Relaxed structures from a DFT study of CH3Cl adsorbed on Ni(111)

They can include metastable forms and reference structures, such as a clean host or a free molecule. Learned potentials proposed many of the starting structures, and made any amorphous part.

A slab (CClH3Ni64, net moment 39.6 μB), relaxed in rev-vdW-DF2 with the first 32 atoms held:
69
Lattice="9.8909 0 0 -4.9455 8.5658 0 0 0 25" pbc="T T F"
Ni 0 0 6
Ni 2.473 0 6
Ni 4.946 0 6
Ni 7.418 0 6
Ni -1.236 2.141 6
Ni 1.236 2.141 6
Ni 3.709 2.141 6
Ni 6.182 2.141 6
Ni -2.473 4.283 6
Ni 0 4.283 6
Ni 2.473 4.283 6
Ni 4.946 4.283 6
Ni -3.709 6.424 6
Ni -1.236 6.424 6
Ni 1.236 6.424 6
Ni 3.709 6.424 6
Ni 0 1.428 8.019
Ni 2.473 1.428 8.019
Ni 4.946 1.428 8.019
Ni 7.418 1.428 8.019
Ni -1.236 3.569 8.019
Ni 1.236 3.569 8.019
Ni 3.709 3.569 8.019
Ni 6.182 3.569 8.019
Ni -2.473 5.71 8.019
Ni 0 5.71 8.019
Ni 2.473 5.71 8.019
Ni 4.946 5.71 8.019
Ni -3.709 7.852 8.019
Ni -1.236 7.852 8.019
Ni 1.236 7.852 8.019
Ni 3.709 7.852 8.019
Ni 1.239 0.712 10.031
Ni 3.714 0.712 10.031
Ni 6.188 0.712 10.027
Ni 8.656 0.713 10.029
Ni 0.003 2.853 10.028
Ni 2.476 2.854 10.032
Ni 4.95 2.854 10.028
Ni 1.238 4.995 10.028
Ni 3.715 4.995 10.03
Ni -2.469 7.137 10.024
Ni 0.006 7.135 10.025
Ni 2.477 7.136 10.03
Ni 4.948 7.134 10.027
Ni 7.422 2.864 10.052
Ni -1.243 4.988 10.052
Ni 6.196 4.988 10.053
Ni 2.476 0.002 12.028
Ni -1.221 2.124 12.019
Ni 1.243 2.137 12.03
Ni 3.709 2.137 12.029
Ni 6.174 2.124 12.016
Ni 0.022 4.28 12.019
Ni 2.476 4.282 12.03
Ni 4.931 4.28 12.02
Ni -3.713 6.442 12.011
Ni -1.226 6.44 12.007
Ni 1.24 6.424 12.028
Ni 3.711 6.424 12.029
Ni -4.942 8.563 12.029
Ni 0.004 8.563 12.029
Ni 2.476 8.561 12.029
Ni -2.469 4.284 12.151
Cl 7.383 4.107 14.489
H -1.143 6.019 14.906
H -2.906 6.413 14.957
C -2.129 5.707 15.268
H -2.136 5.534 16.348

A slab (CClH3Ni64, net moment 39.6 μB), relaxed in rev-vdW-DF2 with the first 32 atoms held:
69
Lattice="9.8909 0 0 -4.9455 8.5658 0 0 0 25" pbc="T T F"
Ni 0 0 6
Ni 2.473 0 6
Ni 4.946 0 6
Ni 7.418 0 6
Ni -1.236 2.141 6
Ni 1.236 2.141 6
Ni 3.709 2.141 6
Ni 6.182 2.141 6
Ni -2.473 4.283 6
Ni 0 4.283 6
Ni 2.473 4.283 6
Ni 4.946 4.283 6
Ni -3.709 6.424 6
Ni -1.236 6.424 6
Ni 1.236 6.424 6
Ni 3.709 6.424 6
Ni 0 1.428 8.019
Ni 2.473 1.428 8.019
Ni 4.946 1.428 8.019
Ni 7.418 1.428 8.019
Ni -1.236 3.569 8.019
Ni 1.236 3.569 8.019
Ni 3.709 3.569 8.019
Ni 6.182 3.569 8.019
Ni -2.473 5.71 8.019
Ni 0 5.71 8.019
Ni 2.473 5.71 8.019
Ni 4.946 5.71 8.019
Ni -3.709 7.852 8.019
Ni -1.236 7.852 8.019
Ni 1.236 7.852 8.019
Ni 3.709 7.852 8.019
Ni 1.24 0.712 10.029
Ni 3.712 0.71 10.025
Ni 6.187 0.712 10.026
Ni 8.659 0.71 10.028
Ni 0.006 2.854 10.03
Ni 2.475 2.853 10.027
Ni 4.949 2.853 10.031
Ni 7.423 2.853 10.032
Ni -1.232 4.994 10.027
Ni 3.713 4.995 10.028
Ni 6.186 4.995 10.032
Ni -2.468 7.137 10.026
Ni 4.948 7.137 10.028
Ni 1.241 5.005 10.053
Ni 0.015 7.129 10.051
Ni 2.468 7.13 10.052
Ni 0.005 -0.001 12.028
Ni 4.941 0.017 12.009
Ni 7.427 0.015 12.017
Ni -1.232 2.139 12.03
Ni 1.24 2.137 12.028
Ni 3.712 2.139 12.028
Ni 6.185 2.143 12.03
Ni -0.008 4.269 12.02
Ni 2.489 4.264 12.017
Ni 4.953 4.278 12.031
Ni 7.419 4.279 12.03
Ni -3.704 6.423 12.029
Ni -1.253 6.421 12.013
Ni 3.732 6.419 12.018
Ni -2.471 8.565 12.027
Ni 1.237 6.425 12.149
Cl 1.391 6.313 14.489
H 0.4 8.444 14.885
H -0.808 7.103 14.971
C 0.192 7.438 15.264
H 0.352 7.363 16.345

A slab (CClH3Ni64, net moment 39.5 μB), relaxed in rev-vdW-DF2 with the first 32 atoms held:
69
Lattice="9.8909 0 0 -4.9455 8.5658 0 0 0 25" pbc="T T F"
Ni 0 0 6
Ni 2.473 0 6
Ni 4.946 0 6
Ni 7.418 0 6
Ni -1.236 2.141 6
Ni 1.236 2.141 6
Ni 3.709 2.141 6
Ni 6.182 2.141 6
Ni -2.473 4.283 6
Ni 0 4.283 6
Ni 2.473 4.283 6
Ni 4.946 4.283 6
Ni -3.709 6.424 6
Ni -1.236 6.424 6
Ni 1.236 6.424 6
Ni 3.709 6.424 6
Ni 0 1.428 8.019
Ni 2.473 1.428 8.019
Ni 4.946 1.428 8.019
Ni 7.418 1.428 8.019
Ni -1.236 3.569 8.019
Ni 1.236 3.569 8.019
Ni 3.709 3.569 8.019
Ni 6.182 3.569 8.019
Ni -2.473 5.71 8.019
Ni 0 5.71 8.019
Ni 2.473 5.71 8.019
Ni 4.946 5.71 8.019
Ni -3.709 7.852 8.019
Ni -1.236 7.852 8.019
Ni 1.236 7.852 8.019
Ni 3.709 7.852 8.019
Ni 1.238 0.713 10.029
Ni 3.712 0.712 10.032
Ni 6.186 0.712 10.032
Ni 8.66 0.712 10.028
Ni 2.476 2.853 10.027
Ni 4.949 2.854 10.032
Ni 7.422 2.853 10.028
Ni 3.712 4.996 10.025
Ni 6.187 4.996 10.028
Ni -2.469 7.134 10.029
Ni 0.003 7.136 10.027
Ni 2.478 7.135 10.025
Ni 4.95 7.137 10.029
Ni 0.003 2.864 10.053
Ni -1.223 4.989 10.053
Ni 1.229 4.988 10.051
Ni 4.949 0.002 12.03
Ni 1.252 2.127 12.021
Ni 3.716 2.139 12.031
Ni 6.181 2.137 12.031
Ni 8.646 2.125 12.016
Ni 2.496 4.28 12.011
Ni 4.948 4.282 12.029
Ni 7.401 4.279 12.017
Ni -3.708 6.424 12.028
Ni -1.239 6.441 12.019
Ni 1.248 6.44 12.009
Ni 3.714 6.424 12.026
Ni -4.942 8.562 12.028
Ni -2.47 8.564 12.03
Ni 2.477 8.563 12.029
Ni 0.007 4.284 12.15
Cl -0.15 4.18 14.488
H 2.156 4.601 14.933
H 1.169 6.115 14.939
C 1.228 5.073 15.271
H 1.085 4.975 16.351

A slab (CClH3Ni64, net moment 39.6 μB), relaxed in rev-vdW-DF2 with the first 32 atoms held:
69
Lattice="9.8909 0 0 -4.9455 8.5658 0 0 0 25" pbc="T T F"
Ni 0 0 6
Ni 2.473 0 6
Ni 4.946 0 6
Ni 7.418 0 6
Ni -1.236 2.141 6
Ni 1.236 2.141 6
Ni 3.709 2.141 6
Ni 6.182 2.141 6
Ni -2.473 4.283 6
Ni 0 4.283 6
Ni 2.473 4.283 6
Ni 4.946 4.283 6
Ni -3.709 6.424 6
Ni -1.236 6.424 6
Ni 1.236 6.424 6
Ni 3.709 6.424 6
Ni 0 1.428 8.019
Ni 2.473 1.428 8.019
Ni 4.946 1.428 8.019
Ni 7.418 1.428 8.019
Ni -1.236 3.569 8.019
Ni 1.236 3.569 8.019
Ni 3.709 3.569 8.019
Ni 6.182 3.569 8.019
Ni -2.473 5.71 8.019
Ni 0 5.71 8.019
Ni 2.473 5.71 8.019
Ni 4.946 5.71 8.019
Ni -3.709 7.852 8.019
Ni -1.236 7.852 8.019
Ni 1.236 7.852 8.019
Ni 3.709 7.852 8.019
Ni 1.239 0.712 10.027
Ni 3.713 0.712 10.032
Ni 6.187 0.711 10.032
Ni 8.661 0.713 10.03
Ni 2.477 2.853 10.028
Ni 4.949 2.853 10.032
Ni 7.423 2.853 10.027
Ni 3.712 4.996 10.028
Ni 6.187 4.996 10.026
Ni -2.47 7.134 10.025
Ni 0.005 7.136 10.026
Ni 2.477 7.134 10.029
Ni 4.949 7.136 10.029
Ni 0.005 2.864 10.053
Ni -1.221 4.988 10.052
Ni 1.232 4.988 10.052
Ni 4.949 0.001 12.03
Ni 1.253 2.123 12.017
Ni 3.717 2.137 12.031
Ni 6.183 2.138 12.03
Ni 8.647 2.127 12.02
Ni 2.497 4.278 12.018
Ni 4.95 4.282 12.029
Ni 7.402 4.28 12.012
Ni -3.707 6.423 12.027
Ni -1.241 6.441 12.009
Ni 1.245 6.439 12.017
Ni 3.715 6.424 12.028
Ni -4.941 8.561 12.028
Ni -2.469 8.563 12.028
Ni 2.477 8.563 12.03
Ni 0.001 4.283 12.148
Cl 0.167 4.172 14.487
H -0.947 6.24 14.901
H -2.075 4.829 14.966
C -1.098 5.219 15.269
H -0.938 5.142 16.349

A slab (CClH3Ni64, net moment 39.6 μB), relaxed in rev-vdW-DF2 with the first 32 atoms held:
69
Lattice="9.8909 0 0 -4.9455 8.5658 0 0 0 25" pbc="T T F"
Ni 0 0 6
Ni 2.473 0 6
Ni 4.946 0 6
Ni 7.418 0 6
Ni -1.236 2.141 6
Ni 1.236 2.141 6
Ni 3.709 2.141 6
Ni 6.182 2.141 6
Ni -2.473 4.283 6
Ni 0 4.283 6
Ni 2.473 4.283 6
Ni 4.946 4.283 6
Ni -3.709 6.424 6
Ni -1.236 6.424 6
Ni 1.236 6.424 6
Ni 3.709 6.424 6
Ni 0 1.428 8.019
Ni 2.473 1.428 8.019
Ni 4.946 1.428 8.019
Ni 7.418 1.428 8.019
Ni -1.236 3.569 8.019
Ni 1.236 3.569 8.019
Ni 3.709 3.569 8.019
Ni 6.182 3.569 8.019
Ni -2.473 5.71 8.019
Ni 0 5.71 8.019
Ni 2.473 5.71 8.019
Ni 4.946 5.71 8.019
Ni -3.709 7.852 8.019
Ni -1.236 7.852 8.019
Ni 1.236 7.852 8.019
Ni 3.709 7.852 8.019
Ni 1.239 0.712 10.028
Ni 3.712 0.712 10.031
Ni 6.185 0.711 10.024
Ni 2.475 2.854 10.028
Ni 4.95 2.855 10.026
Ni -1.233 4.994 10.028
Ni 1.241 4.992 10.028
Ni 3.713 4.995 10.03
Ni 6.186 4.992 10.03
Ni -2.47 7.136 10.032
Ni 0.004 7.135 10.031
Ni 2.479 7.135 10.025
Ni 4.948 7.137 10.029
Ni 8.659 0.724 10.052
Ni -0.006 2.848 10.052
Ni 7.433 2.847 10.053
Ni 1.259 2.137 12.018
Ni 3.713 2.14 12.029
Ni 6.165 2.136 12.01
Ni -2.477 4.297 12.021
Ni 0.011 4.298 12.016
Ni 2.478 4.283 12.029
Ni 4.947 4.281 12.029
Ni -3.707 6.422 12.03
Ni -1.233 6.427 12.029
Ni 1.241 6.422 12.029
Ni 3.712 6.421 12.029
Ni -4.932 8.549 12.019
Ni 2.464 8.549 12.008
Ni -2.466 8.562 12.03
Ni 0 8.562 12.028
Ni 8.655 2.138 12.151
Cl -1.088 2.243 14.49
H 7.631 0.207 14.904
H 6.541 1.648 14.96
C 7.507 1.233 15.268
H 7.663 1.308 16.349
